Relaxed point defects in BaPbCl2F2 (P4mm)

Each is one defect in a periodic cell, named by the atoms that it adds and removes. Nearby atoms may have rearranged, and its site needn't be the most stable one. Unless it was free, the lattice is the bulk crystal's, which may come from another functional.

One F vacancy (Ba8Cl16F15Pb8, charge +1), relaxed in r2SCAN:
47
Lattice="0 8.5256 -7.2245 8.5256 0 -7.2245 -8.5256 0 -7.2245" pbc="T T T"
Cl 0.056 8.523 -17.767
Cl 4.221 8.524 -17.767
Cl 0.105 4.289 -17.649
Cl -2.118 6.376 -15.573
Cl 2.135 6.385 -15.547
Ba -4.252 4.269 -14.424
Ba -0.005 4.256 -14.422
Ba 4.273 4.254 -14.422
F -0.04 2.1 -12.887
F -4.207 6.43 -12.894
F 0.014 6.418 -12.887
F 4.254 6.416 -12.891
F -2.099 8.521 -12.886
F -2.13 4.257 -12.845
F 2.134 4.308 -12.847
Pb -2.119 2.093 -11.52
Pb -2.15 6.438 -11.517
Pb 6.422 6.433 -11.521
Pb 2.136 6.473 -11.498
Pb 2.118 2.412 -11.285
Pb -6.39 6.114 -11.286
Cl -4.263 -0.001 -10.448
Cl 0.109 4.239 -10.431
Cl 4.16 4.235 -10.426
Cl -4.364 4.285 -10.431
Cl 0.002 8.524 -10.445
Cl -2.116 2.153 -8.351
Cl 2.134 2.141 -8.321
Cl 6.386 2.151 -8.345
Cl -2.14 6.375 -8.347
Cl -6.391 2.045 -8.186
Cl 2.132 6.481 -8.186
Ba -4.165 0 -7.284
Ba 0.001 0.001 -7.29
Ba 4.266 0.001 -7.29
Ba 8.433 0.005 -7.281
Ba -0.007 4.269 -7.198
F 2.132 -0.001 -5.694
F 6.366 0.003 -5.66
F -4.192 2.091 -5.674
F 0.014 2.109 -5.664
F 4.256 2.109 -5.662
F -0.063 6.431 -5.671
F 2.133 4.215 -5.623
F -2.13 4.262 -5.617
Pb -2.166 2.09 -4.295
Pb 2.123 2.053 -4.272

One F vacancy (Ba8Cl16F15Pb8, charge -1), relaxed in r2SCAN:
47
Lattice="0 8.5256 -7.2245 8.5256 0 -7.2245 -8.5256 0 -7.2245" pbc="T T T"
Cl -0.087 4.13 -17.661
Cl 0.002 8.521 -17.616
Cl -2.074 6.395 -15.517
Cl 2.135 6.416 -15.48
Ba 0.006 4.25 -14.456
F -0.069 2.104 -12.937
F -2.13 4.261 -12.886
F 2.125 4.406 -12.941
F -4.19 6.42 -12.939
F -0.029 6.383 -12.86
F 4.299 6.383 -12.859
F -2.111 8.518 -12.871
F 2.133 8.522 -12.809
Pb 2.136 1.652 -11.699
Pb -6.394 6.869 -11.7
Pb -2.155 2.153 -11.467
Pb 2.116 6.268 -11.483
Pb -2.103 6.38 -11.466
Pb 6.353 6.369 -11.459
Cl -4.17 0.004 -10.437
Cl 4.262 0.003 -10.391
Cl -4.172 4.105 -10.415
Cl -0.091 4.42 -10.415
Cl 4.354 4.396 -10.438
Cl -0.09 8.518 -10.434
Cl -2.074 2.133 -8.297
Cl 2.132 2.109 -8.257
Cl 6.345 2.128 -8.293
Cl -2.184 6.394 -8.294
Cl -6.397 2.072 -8.223
Cl 2.132 6.455 -8.222
Ba -4.18 0.004 -7.269
Ba 8.448 0.003 -7.272
Ba 0.042 0.008 -7.169
Ba 4.224 0.004 -7.17
Ba -4.271 4.249 -7.22
Ba 0.014 4.268 -7.222
Ba 4.259 4.267 -7.233
F -4.195 2.098 -5.703
F 2.141 4.122 -5.718
F -2.129 4.261 -5.666
F -0.063 6.427 -5.706
F 6.378 0 -5.647
F -0.031 2.143 -5.631
F 4.297 2.143 -5.633
Pb 2.149 2.257 -4.261
Pb -2.087 2.164 -4.235

One Cl vacancy (Ba8Cl15F16Pb8, charge +1), relaxed in r2SCAN:
47
Lattice="0 8.5256 -7.2245 8.5256 0 -7.2245 -8.5256 0 -7.2245" pbc="T T T"
Ba -0.007 8.522 -21.612
Cl -0.01 4.173 -17.675
Cl 4.347 8.522 -17.675
Cl -2.084 6.444 -15.606
Cl 2.076 6.446 -15.625
Ba -0.004 4.26 -14.451
Ba 4.263 8.52 -14.448
F -2.158 4.25 -12.906
F 2.156 4.246 -12.905
F -4.274 6.364 -12.911
F 0 6.399 -12.87
F 4.275 6.363 -12.904
F -2.123 8.523 -12.869
F 2.124 8.52 -12.867
F 0.008 2.112 -12.785
Pb -2.249 2.234 -11.571
Pb -6.274 6.279 -11.563
Pb 2.235 2.238 -11.546
Pb 6.294 6.275 -11.544
Pb -2.078 6.435 -11.44
Pb 2.098 6.434 -11.44
Cl -4.269 4.258 -10.465
Cl 4.263 4.263 -10.48
Cl -4.355 0 -10.449
Cl 0.005 4.351 -10.45
Cl -0.002 8.518 -10.431
Cl -2.08 2.077 -8.404
Cl 2.079 2.077 -8.381
Cl -6.41 2.117 -8.294
Cl 6.406 2.117 -8.283
Cl -2.121 6.4 -8.293
Cl 2.119 6.405 -8.283
Ba -4.265 4.259 -7.302
Ba 4.268 4.259 -7.308
Ba -4.264 0.001 -7.222
Ba 0.005 0 -7.183
Ba -0.005 4.261 -7.224
F -4.274 2.155 -5.679
F 4.27 2.155 -5.683
F -2.161 4.268 -5.678
F 2.157 4.266 -5.683
F -6.418 0.002 -5.556
F 6.414 0.003 -5.554
F -0.004 2.121 -5.645
F -0.012 6.41 -5.562
Pb -2.099 2.084 -4.213
Pb 2.08 2.086 -4.219

One Cl vacancy (Ba8Cl15F16Pb8, charge -1), loosely relaxed in r2SCAN:
47
Lattice="0 8.5256 -7.2245 8.5256 0 -7.2245 -8.5256 0 -7.2245" pbc="T T T"
Cl -0.022 4.341 -17.66
Cl 4.175 8.501 -17.683
Cl 2.03 6.503 -15.594
Cl -2.101 6.484 -15.546
Ba -0.005 4.282 -14.451
Ba 4.246 4.282 -14.395
F 0.007 2.098 -13.023
F -2.138 4.509 -12.99
F 2.103 4.468 -12.959
F 6.432 8.464 -12.976
F -4.297 6.38 -12.896
F -0.005 6.4 -12.854
F 4.17 6.442 -12.917
F -2.167 8.436 -12.864
F -6.473 8.453 -12.905
F 2.147 8.508 -12.859
Pb -6.287 6.284 -11.493
Pb 2.211 6.335 -11.524
Pb -2.103 6.357 -11.508
Pb 6.594 6.576 -11.335
Pb -1.734 1.746 -11.242
Pb 1.696 1.748 -11.217
Cl -0.009 4.162 -10.472
Cl 4.36 4.317 -10.502
Cl 0.009 8.515 -10.489
Cl -4.183 0.001 -10.436
Cl -4.396 4.359 -10.389
Cl -6.389 2.134 -8.306
Cl -2.119 2.125 -8.301
Cl 2.08 2.121 -8.286
Cl 6.387 2.131 -8.321
Cl -2.138 6.371 -8.322
Cl 2.152 6.367 -8.321
Ba 0.004 8.497 -7.373
Ba 4.293 4.247 -7.257
Ba -4.295 0.02 -7.185
Ba 4.267 0.004 -7.241
Ba -0.011 4.292 -7.222
Ba -0.021 0.029 -7.11
F 4.03 2.131 -5.765
F -4.077 2.132 -5.724
F -2.103 4.189 -5.686
F 2.137 4.278 -5.673
F -0.002 6.431 -5.676
F 0.047 2.183 -5.64
Pb 2.196 2.112 -4.281
Pb -2.227 2.254 -4.269

One Cl vacancy (Ba8Cl15F16Pb8, charge +2, atomic moments summing to 0.9 μB), loosely relaxed in r2SCAN:
47
Lattice="0 8.5256 -7.2245 8.5256 0 -7.2245 -8.5256 0 -7.2245" pbc="T T T"
Cl -0.05 4.164 -17.705
Cl -4.357 8.484 -17.703
Cl 2.072 6.445 -15.663
Cl -2.088 6.439 -15.611
Ba -0.011 0.002 -14.366
Ba -0.001 4.257 -14.448
Ba -0.003 8.52 -14.442
Ba 4.271 8.518 -14.447
F -2.151 4.239 -12.887
F 2.157 4.271 -12.898
F -4.283 6.373 -12.893
F 0.018 6.407 -12.866
F 4.248 6.365 -12.897
F 2.114 8.504 -12.865
F -0.038 2.116 -12.737
F -6.413 8.484 -12.739
Pb -2.254 2.243 -11.576
Pb -6.272 6.274 -11.568
Pb 2.25 2.25 -11.534
Pb 6.276 6.264 -11.536
Pb -2.066 6.454 -11.455
Pb 2.088 6.438 -11.449
Cl 4.351 0.034 -10.483
Cl -4.266 4.259 -10.497
Cl 4.261 4.262 -10.47
Cl 0.046 4.357 -10.479
Cl -0.001 8.521 -10.434
Cl -2.077 2.075 -8.443
Cl 2.084 2.085 -8.385
Cl -6.419 2.103 -8.299
Cl 6.411 2.107 -8.288
Cl -2.108 6.411 -8.3
Cl 2.111 6.415 -8.284
Ba -4.261 4.263 -7.307
Ba 4.27 4.255 -7.303
Ba -4.261 0.005 -7.223
Ba -0.012 4.261 -7.223
F 4.278 2.147 -5.664
F -4.249 2.155 -5.673
F -2.16 4.244 -5.671
F 2.149 4.279 -5.667
F -2.115 0.015 -5.639
F -0.02 2.111 -5.642
F 6.41 0.041 -5.508
F 0.036 6.407 -5.517
Pb -2.088 2.081 -4.221
Pb 2.066 2.071 -4.232

One Cl vacancy (Ba8Cl15F16Pb8, charge -2, atomic moments summing to 0.5 μB), relaxed in r2SCAN:
47
Lattice="0 8.5256 -7.2245 8.5256 0 -7.2245 -8.5256 0 -7.2245" pbc="T T T"
Pb -1.87 6.766 -18.481
Cl -0.013 4.326 -17.652
Cl 4.178 8.5 -17.664
Cl -4.384 8.453 -17.639
Cl 1.999 6.512 -15.604
Cl -2.14 6.459 -15.505
Ba -0.02 4.266 -14.442
Ba 4.231 4.292 -14.41
F 0.096 2.078 -13.099
F 6.438 8.413 -13.1
F -2.14 4.546 -12.997
F 2.089 4.469 -13.003
F 4.08 6.437 -12.994
F -4.31 6.387 -12.888
F -0.027 6.414 -12.871
F -2.162 8.441 -12.859
F -6.451 8.465 -12.908
Pb -6.326 6.333 -11.489
Pb 2.207 6.326 -11.49
Pb -2.085 6.355 -11.5
Pb 1.729 1.859 -11.239
Pb -1.477 1.464 -11.081
Cl 4.278 4.264 -10.465
Cl 0.013 8.499 -10.479
Cl -4.416 4.375 -10.39
Cl 0.092 4.363 -10.427
Cl -6.369 2.141 -8.331
Cl -2.102 2.101 -8.302
Cl 2.076 2.136 -8.278
Cl 6.379 2.136 -8.33
Cl -2.149 6.349 -8.345
Cl 2.171 6.356 -8.287
Ba 0.02 8.495 -7.365
Ba -4.299 0.014 -7.182
Ba 4.254 0.009 -7.233
Ba 4.293 4.235 -7.226
Ba -0.01 4.293 -7.2
Ba -0.023 0.03 -7.131
F -4.052 2.127 -5.767
F 3.989 2.131 -5.773
F -2.118 4.088 -5.764
F 2.132 4.29 -5.666
F 0.035 6.434 -5.686
F 2.115 0.015 -5.649
F 0.049 2.167 -5.634
Pb 2.193 2.098 -4.273
Pb -2.251 2.294 -4.264

One Ba vacancy (Ba7Cl16F16Pb8, charge -2), relaxed in r2SCAN:
47
Lattice="0 8.5256 -7.2245 8.5256 0 -7.2245 -8.5256 0 -7.2245" pbc="T T T"
Cl -0.004 4.188 -17.651
Cl -2.134 6.399 -15.519
Cl 2.132 6.402 -15.518
Ba 0.002 4.157 -14.472
F -2.123 4.241 -12.889
F 2.128 4.234 -12.891
F 0 6.338 -12.921
F -4.291 6.399 -12.893
F 4.288 6.402 -12.89
F -2.189 8.523 -12.92
F 0.004 2.202 -12.741
F -6.324 8.525 -12.738
Pb -2.056 2.07 -11.537
Pb 2.082 2.076 -11.54
Pb -6.437 6.444 -11.537
Pb -2.128 6.394 -11.478
Pb 2.137 6.402 -11.467
Pb 6.461 6.444 -11.54
Cl -4.265 4.273 -10.469
Cl 4.264 4.263 -10.483
Cl -4.355 0.002 -10.429
Cl 4.35 0.002 -10.427
Cl -0.002 4.337 -10.427
Cl -0.009 0.015 -10.346
Cl -6.365 2.164 -8.358
Cl 6.371 2.161 -8.357
Cl -2.153 6.372 -8.354
Cl 2.16 6.367 -8.36
Cl -2.135 2.134 -8.296
Cl 2.135 2.132 -8.293
Ba -4.372 0.007 -7.245
Ba 0 0.003 -7.162
Ba 4.377 0.004 -7.245
Ba -4.26 4.265 -7.235
Ba 4.272 4.259 -7.239
Ba -0.001 4.371 -7.244
F 2.192 0 -5.694
F -4.285 2.128 -5.666
F 4.28 2.128 -5.664
F 0.001 2.191 -5.697
F -2.125 4.294 -5.664
F 2.132 4.296 -5.667
F 6.328 -0.001 -5.512
F 0.005 6.323 -5.511
Pb 2.139 2.128 -4.254
Pb -2.125 2.129 -4.238
Cl 0.004 0.001 -3.351

One Pb vacancy (Ba8Cl16F16Pb7, charge -2), loosely relaxed in r2SCAN:
47
Lattice="0 8.5256 -7.2245 8.5256 0 -7.2245 -8.5256 0 -7.2245" pbc="T T T"
Cl 4.356 8.433 -17.667
Cl -0.092 8.468 -17.695
Cl -0.009 4.271 -17.629
Cl 2.125 6.443 -15.56
Cl -2.13 6.401 -15.495
Ba 0.013 0.007 -14.401
Ba 0.011 4.264 -14.41
Ba 4.252 4.264 -14.402
F -0.27 2.138 -12.995
F 2.129 4.547 -12.997
F -6.39 8.24 -12.998
F -2.16 4.276 -12.89
F -4.258 6.362 -12.887
F -0.007 6.431 -12.888
F 4.268 6.433 -12.885
F -2.098 8.518 -12.89
F 6.363 8.519 -12.887
Pb -2.033 2.134 -11.479
Pb 2.147 6.318 -11.489
Pb -6.372 6.465 -11.489
Pb -2.118 6.402 -11.449
Pb 6.409 6.404 -11.439
Cl 4.344 4.343 -10.471
Cl -4.268 0.003 -10.405
Cl -4.268 4.272 -10.402
Cl -0.099 4.346 -10.44
Cl -0.003 8.522 -10.401
Cl -6.397 2.135 -8.291
Cl -2.099 2.135 -8.33
Cl 2.13 2.134 -8.276
Cl 6.361 2.135 -8.331
Cl -2.13 6.395 -8.261
Cl 2.133 6.354 -8.337
Ba -4.272 0.008 -7.182
Ba 0.014 0.013 -7.24
Ba 4.251 0.014 -7.24
Ba 0.015 4.258 -7.235
Ba 4.254 4.255 -7.242
F -3.982 2.134 -5.773
F -2.098 4.27 -5.661
F -0.014 6.364 -5.659
F 2.131 0.007 -5.631
F 0.006 2.133 -5.635
F 4.246 2.135 -5.638
F 2.135 4.267 -5.631
Pb -2.211 2.144 -4.26
Pb 2.141 2.128 -4.271

One Pb vacancy (Ba8Cl16F16Pb7, charge -1, atomic moments summing to 0.9 μB), loosely relaxed in r2SCAN:
47
Lattice="0 8.5256 -7.2245 8.5256 0 -7.2245 -8.5256 0 -7.2245" pbc="T T T"
Cl -0.074 8.468 -17.72
Cl -0.007 4.269 -17.64
Cl -2.131 6.403 -15.569
Cl 2.128 6.447 -15.563
Ba 0.018 0.016 -14.367
Ba 0.001 4.269 -14.421
Ba 4.244 4.252 -14.369
F -0.319 2.17 -12.982
F 2.097 4.589 -12.982
F -6.358 8.206 -12.982
F -2.165 4.425 -12.886
F -4.126 6.364 -12.881
F -0.149 6.432 -12.892
F 4.238 6.444 -12.857
F -2.1 8.376 -12.891
Pb -2.083 2.058 -11.47
Pb -6.442 6.435 -11.479
Pb -2.117 6.406 -11.52
Pb 2.217 6.353 -11.474
Pb 6.415 6.393 -11.428
Cl 4.336 4.339 -10.497
Cl -0.267 4.525 -10.462
Cl -4.005 8.258 -10.461
Cl -4.268 0.016 -10.417
Cl -4.184 4.344 -10.415
Cl -0.112 8.42 -10.416
Cl -6.401 2.134 -8.307
Cl -2.085 2.136 -8.337
Cl 2.134 2.133 -8.321
Cl 6.349 2.134 -8.337
Cl 2.134 6.35 -8.339
Cl -2.134 6.394 -8.139
Ba 0.008 0.007 -7.258
Ba 4.263 4.268 -7.264
Ba -4.265 0.003 -7.198
Ba 4.253 0.01 -7.224
Ba 0.016 4.26 -7.224
F -3.937 2.102 -5.76
F 2.119 0.024 -5.625
F 6.349 0.027 -5.632
F 0.016 2.122 -5.627
F 4.246 2.151 -5.633
F -2.082 4.242 -5.633
F 2.152 4.247 -5.629
F 0.023 6.35 -5.632
Pb 2.151 2.14 -4.304
Pb -2.167 2.208 -4.251

One interstitial F atom (Ba8Cl16F17Pb8, charge +1), relaxed in r2SCAN:
49
Lattice="0 8.5256 -7.2245 8.5256 0 -7.2245 -8.5256 0 -7.2245" pbc="T T T"
Cl 0.007 4.233 -17.677
Cl 4.386 8.387 -17.662
Cl -2.174 6.409 -15.584
Cl 2.113 6.386 -15.442
Ba -0.056 4.293 -14.507
Ba -0.044 8.522 -14.496
Ba 4.27 8.5 -14.487
Ba 0.031 0.003 -14.355
Ba 4.24 4.205 -14.366
Ba -4.288 8.524 -14.389
F -6.399 7.646 -13.232
F -2.161 4.248 -12.866
F -0.009 6.4 -12.874
F 0.04 2.273 -12.755
F 1.968 4.183 -12.757
F -4.134 6.304 -12.83
F 4.266 6.392 -12.838
F -2.066 8.382 -12.83
F 6.367 8.494 -12.828
F 6.341 4.409 -12.74
F 8.349 6.419 -12.735
F 2.684 1.503 -12.568
Pb -2.422 2.165 -11.499
Pb -2.186 6.423 -11.478
Pb 6.348 6.408 -11.524
Pb 2.073 6.646 -11.51
Pb -6.267 6.293 -11.433
Pb 1.656 2.571 -11.193
Cl 0.425 0.331 -10.613
Cl 3.902 3.788 -10.618
Cl -4.395 0.102 -10.444
Cl -4.271 4.165 -10.389
Cl -0.006 4.239 -10.363
Cl 0.084 8.512 -10.387
Cl 2.122 6.227 -8.553
Cl -2.003 2.122 -8.533
Cl 2.072 2.164 -8.387
Cl -6.439 2.151 -8.327
Cl -2.1 6.343 -8.264
Cl 6.382 2.129 -8.221
Ba 4.246 4.278 -7.27
Ba -0.054 4.29 -7.068
F -3.457 2.112 -5.987
F 2.093 0.076 -5.71
F -0.066 2.085 -5.659
F 4.169 2.146 -5.711
F 2.151 4.316 -5.657
Pb -2.073 1.969 -4.212
Pb 2.044 2.171 -4.153

One interstitial F atom (Ba8Cl16F17Pb8, charge -1), loosely relaxed in r2SCAN:
49
Lattice="0 8.5256 -7.2245 8.5256 0 -7.2245 -8.5256 0 -7.2245" pbc="T T T"
Cl -0.086 4.318 -17.698
Cl -0.644 8.509 -17.728
F 2.061 8.506 -17.414
Cl 2.087 6.243 -15.563
Cl -2.179 6.35 -15.552
Ba 0.018 8.519 -14.639
Ba 4.17 8.514 -14.625
Ba -0.035 4.215 -14.446
F 0.022 6.42 -12.986
F 4.16 6.418 -12.986
F -2.173 4.277 -12.947
F 2.101 4.346 -12.931
F -4.264 6.446 -12.886
F -6.419 8.524 -12.916
F -0.023 2.074 -12.849
Pb -2.29 2.02 -11.554
Pb 2.088 6.314 -11.571
Pb -2.11 6.32 -11.531
Pb 6.301 6.294 -11.515
Pb 2.11 1.956 -11.428
Pb -6.434 6.5 -11.415
Cl -4.336 0.056 -10.488
Cl -4.266 4.329 -10.474
Cl 0.009 4.335 -10.475
Cl 4.197 4.321 -10.476
Cl -3.75 8.514 -10.51
Cl -2.153 2.196 -8.352
Cl 2.099 2.267 -8.352
Cl -6.431 2.131 -8.329
Cl 6.342 2.182 -8.34
Cl -2.154 6.369 -8.327
Cl 2.103 6.449 -8.32
Ba -4.265 0.013 -7.273
Ba 8.459 0.016 -7.258
Ba -4.296 4.226 -7.237
Ba -0.024 4.308 -7.241
Ba 4.213 4.306 -7.233
F -2.059 0.046 -5.812
F 2.087 0.057 -5.779
F 6.246 0.067 -5.818
F 0.024 2.103 -5.766
F 4.15 2.101 -5.756
F -4.281 2.082 -5.652
F 2.092 4.179 -5.703
F -2.161 4.267 -5.73
F -0.053 6.444 -5.656
Pb 2.079 2.098 -4.377
Pb -2.062 2.039 -4.337
Cl -0.013 0.055 -3.255

One interstitial F atom (Ba8Cl16F17Pb8, charge +2, atomic moments summing to 0.9 μB), relaxed in r2SCAN:
49
Lattice="0 8.5256 -7.2245 8.5256 0 -7.2245 -8.5256 0 -7.2245" pbc="T T T"
Cl -0.006 4.253 -17.762
Cl 4.305 8.463 -17.772
Cl -2.181 6.411 -15.592
Cl 2.112 6.383 -15.484
Ba -0.048 4.292 -14.519
Ba 4.263 8.501 -14.492
Ba 0.063 0.01 -14.308
Ba 4.235 4.181 -14.318
F -6.376 7.563 -13.141
F -2.156 4.25 -12.876
F -0.013 6.394 -12.881
F -4.127 6.28 -12.791
F 4.216 6.399 -12.829
F -2.046 8.372 -12.792
F 2.6 1.57 -12.739
F -0.007 2.294 -12.741
F 1.951 4.224 -12.744
F 6.321 4.432 -12.719
F 8.329 6.44 -12.722
Pb -2.38 2.158 -11.514
Pb -2.119 6.353 -11.496
Pb 6.327 6.434 -11.537
Pb 2.079 6.614 -11.523
Pb -6.182 6.221 -11.397
Pb 1.67 2.56 -11.211
Cl 0.492 0.327 -10.632
Cl 3.903 3.73 -10.633
Cl -4.41 0.113 -10.445
Cl -4.302 4.207 -10.375
Cl 0.018 4.218 -10.336
Cl -2.055 2.116 -8.529
Cl 2.126 6.278 -8.548
Cl -6.449 2.161 -8.391
Cl 6.385 2.132 -8.268
Cl 2.062 2.178 -8.344
Cl -2.117 6.362 -8.268
Ba -0.045 0.002 -7.288
Ba 4.238 4.281 -7.289
Ba -4.288 0 -7.134
Ba -0.076 4.31 -7.046
F -3.383 2.09 -5.882
F 2.083 0.061 -5.704
F 4.18 2.156 -5.708
F 6.365 0.019 -5.603
F -0.147 2.072 -5.631
F 2.167 4.38 -5.632
Pb -1.995 1.877 -4.178
Pb 2.139 2.097 -4.17
Cl 0.037 0.012 -3.148

One interstitial Cl atom (Ba8Cl17F16Pb8, charge +1), loosely relaxed in r2SCAN:
49
Lattice="0 8.5256 -7.2245 8.5256 0 -7.2245 -8.5256 0 -7.2245" pbc="T T T"
Cl 0.008 4.301 -17.662
Cl -4.306 8.452 -17.645
Cl -0.878 7.657 -16.845
Cl 2.105 6.47 -15.592
Cl -2.224 6.324 -15.29
Ba 0.043 4.281 -14.453
F 4.188 6.364 -12.996
F -0.093 2.181 -12.935
F -2.151 4.266 -12.891
F 2.207 4.286 -12.927
F -4.277 6.376 -12.892
F 6.393 8.503 -12.884
F -0.001 6.371 -12.816
Pb 6.259 6.241 -11.786
Pb -2.127 2.218 -11.583
Pb 2.396 2.307 -11.526
Pb -6.319 6.244 -11.525
Pb -2.11 6.384 -11.463
Pb 2.182 6.419 -11.418
Cl 0.342 0.252 -10.87
Cl 4.289 0.075 -10.494
Cl -4.293 4.294 -10.521
Cl -0.005 4.295 -10.488
Cl 4.279 4.293 -10.461
Cl -6.384 2.151 -8.357
Cl -2.064 2.087 -8.343
Cl 2.11 2.101 -8.309
Cl 6.4 2.155 -8.322
Cl -2.126 6.407 -8.317
Cl 2.147 6.401 -8.282
Ba -4.265 4.264 -7.389
Ba 4.273 0.014 -7.302
Ba 0.019 4.259 -7.293
Ba -8.507 0.023 -7.234
Ba -4.262 0.038 -7.204
Ba 4.211 4.213 -7.233
Ba 0.072 0.061 -6.901
F -2.155 4.198 -5.778
F -6.366 0.211 -5.689
F 4.275 2.118 -5.66
F -4.198 2.22 -5.685
F -0.018 6.387 -5.674
F -2.145 0.045 -5.586
F 2.245 0.005 -5.569
F 0.043 2.229 -5.56
F 2.128 4.266 -5.648
Pb -2.066 2.132 -4.2
Pb 2.206 2.104 -4.176
Cl 0.027 0.016 -3.263

One interstitial Cl atom (Ba8Cl17F16Pb8, charge -1), loosely relaxed in r2SCAN:
49
Lattice="0 8.5256 -7.2245 8.5256 0 -7.2245 -8.5256 0 -7.2245" pbc="T T T"
Cl -3.551 8.472 -17.61
Cl 4.187 8.499 -17.597
Cl 0.139 4.117 -17.508
Cl -2.104 6.349 -15.465
Cl 2.125 6.411 -15.413
Cl 2.132 2.378 -14.653
Ba -4.245 4.263 -14.454
Ba -0.05 4.36 -14.287
Ba 4.297 4.381 -14.234
F -4.389 6.431 -12.905
F -2.232 8.434 -12.943
F -6.4 8.476 -12.852
F 6.483 8.451 -12.949
F -0.102 2.128 -12.787
F -2.202 4.27 -12.832
F -0.027 6.487 -12.768
F 2.114 4.491 -12.66
F 4.325 6.507 -12.722
Pb 2.114 2.181 -11.638
Pb -6.417 6.463 -11.461
Pb 6.503 6.506 -11.464
Pb -2.116 2.247 -11.376
Pb -2.321 6.495 -11.445
Pb 2.006 6.564 -11.353
Cl 0.096 0.012 -10.386
Cl -0.051 4.3 -10.409
Cl 4.33 4.251 -10.403
Cl -0.629 8.385 -10.434
Cl -4.389 4.15 -10.295
Cl 2.136 6.213 -8.281
Cl 2.136 2.137 -8.224
Cl -2.159 2.215 -8.228
Cl 6.409 2.167 -8.241
Cl -2.184 6.363 -8.249
Ba -4.289 0.025 -7.28
Ba -0.046 0.032 -7.182
Ba 4.272 0.019 -7.159
Ba -0.027 4.263 -7.221
F 2.126 4.429 -5.704
F 0.098 6.432 -5.685
F 2.107 0.008 -5.613
F -0.073 2.142 -5.625
F 4.348 2.142 -5.622
F -2.063 4.248 -5.586
F -4.158 2.123 -5.549
Pb 2.125 2.322 -4.411
Pb -2.161 2.241 -4.154
Cl 2.157 0.482 -2.415
Ba 0.03 0.017 -0.065

One interstitial Ba atom (Ba9Cl16F16Pb8, charge +2), loosely relaxed in r2SCAN:
49
Lattice="0 8.5256 -7.2245 8.5256 0 -7.2245 -8.5256 0 -7.2245" pbc="T T T"
Cl -0.042 4.123 -17.757
Cl -0.166 8.454 -17.79
Cl 4.047 7.968 -17.583
Cl 2.043 6.29 -15.604
Cl -2.22 6.4 -15.605
Ba -0.008 8.42 -14.691
Ba -0.122 4.314 -14.575
Ba -4.356 4.367 -14.412
Ba 4.167 8.38 -14.384
F -0.41 2.115 -13.126
F 2.003 4.393 -12.973
F -0.109 6.418 -12.973
F -6.52 8.368 -12.969
F 2.032 8.495 -12.961
F -2.231 4.304 -12.922
F 4.197 6.325 -12.884
F -4.344 6.421 -12.903
F 6.3 8.447 -12.917
Ba 1.661 2.125 -11.764
Pb -6.553 6.299 -11.596
Pb -2.165 6.341 -11.594
Pb 6.359 6.416 -11.56
Pb 1.971 6.455 -11.6
Pb -2.323 2.108 -11.508
Cl -4.326 0.067 -10.5
Cl -4.347 4.154 -10.496
Cl -0.165 4.313 -10.55
Cl 4.077 4.696 -10.401
Pb 4.592 2.061 -10.286
Cl 2.247 2.105 -8.573
Cl -2.217 6.35 -8.4
Cl 2.059 6.459 -8.403
Cl -2.127 2.121 -8.29
Cl -6.495 2.116 -8.228
Cl 6.277 2.114 -8.227
Ba 0.005 4.342 -7.466
Ba -4.318 0.011 -7.256
Ba -4.312 4.221 -7.255
Ba -0.117 8.435 -7.345
F 0.285 2.119 -6.023
F -2.09 0.014 -5.76
F -2.078 4.231 -5.774
F 4.185 2.116 -5.739
F 2.045 4.243 -5.735
F -0.113 6.336 -5.747
F -4.391 2.114 -5.552
Pb -1.459 2.138 -4.721
Pb 2.304 2.124 -4.188
Cl -0.062 0.113 -3.299

One interstitial Ba atom (Ba9Cl16F16Pb8, charge +3, atomic moments summing to 0.9 μB), loosely relaxed in r2SCAN:
49
Lattice="0 8.5256 -7.2245 8.5256 0 -7.2245 -8.5256 0 -7.2245" pbc="T T T"
Cl -0.057 4.087 -17.757
Cl -0.175 8.438 -17.807
Cl 4.09 8.149 -17.579
Cl 2.088 6.304 -15.665
Cl -2.251 6.385 -15.627
Ba -0.007 8.412 -14.723
Ba -0.113 4.331 -14.597
Ba -4.364 4.385 -14.346
Ba 4.164 8.362 -14.334
F -0.439 2.116 -13.183
F 1.995 4.41 -12.986
F -0.104 6.427 -12.984
F -6.521 8.372 -12.972
F 2.003 8.47 -12.962
F -2.207 4.317 -12.922
F 6.318 8.428 -12.912
F 4.188 6.291 -12.843
F -4.332 6.458 -12.847
F 4.121 2.11 -12.678
Ba 1.62 2.132 -11.782
Pb -6.577 6.31 -11.625
Pb -2.139 6.313 -11.594
Pb 6.372 6.439 -11.555
Pb 1.939 6.463 -11.625
Pb -2.323 2.107 -11.494
Cl -0.163 4.336 -10.551
Cl -4.32 0.057 -10.509
Cl -4.33 4.166 -10.503
Cl 4.004 4.592 -10.397
Pb 4.637 2.116 -10.318
Cl 2.331 2.104 -8.626
Cl -2.245 6.355 -8.407
Cl 2.091 6.451 -8.4
Cl -2.134 2.116 -8.327
Cl -6.488 2.115 -8.221
Cl 6.226 2.105 -8.241
Ba -0.008 4.337 -7.47
Ba -0.112 8.417 -7.356
Ba -4.309 0.008 -7.255
Ba -4.308 4.222 -7.25
F 0.248 2.103 -6.024
F -2.067 0.07 -5.767
F 4.191 2.115 -5.723
F -2.076 4.124 -5.75
F 2.015 4.255 -5.718
F -0.121 6.322 -5.739
Pb -1.432 2.1 -4.684
Pb 2.329 2.135 -4.153
Cl -0.051 0.114 -3.306
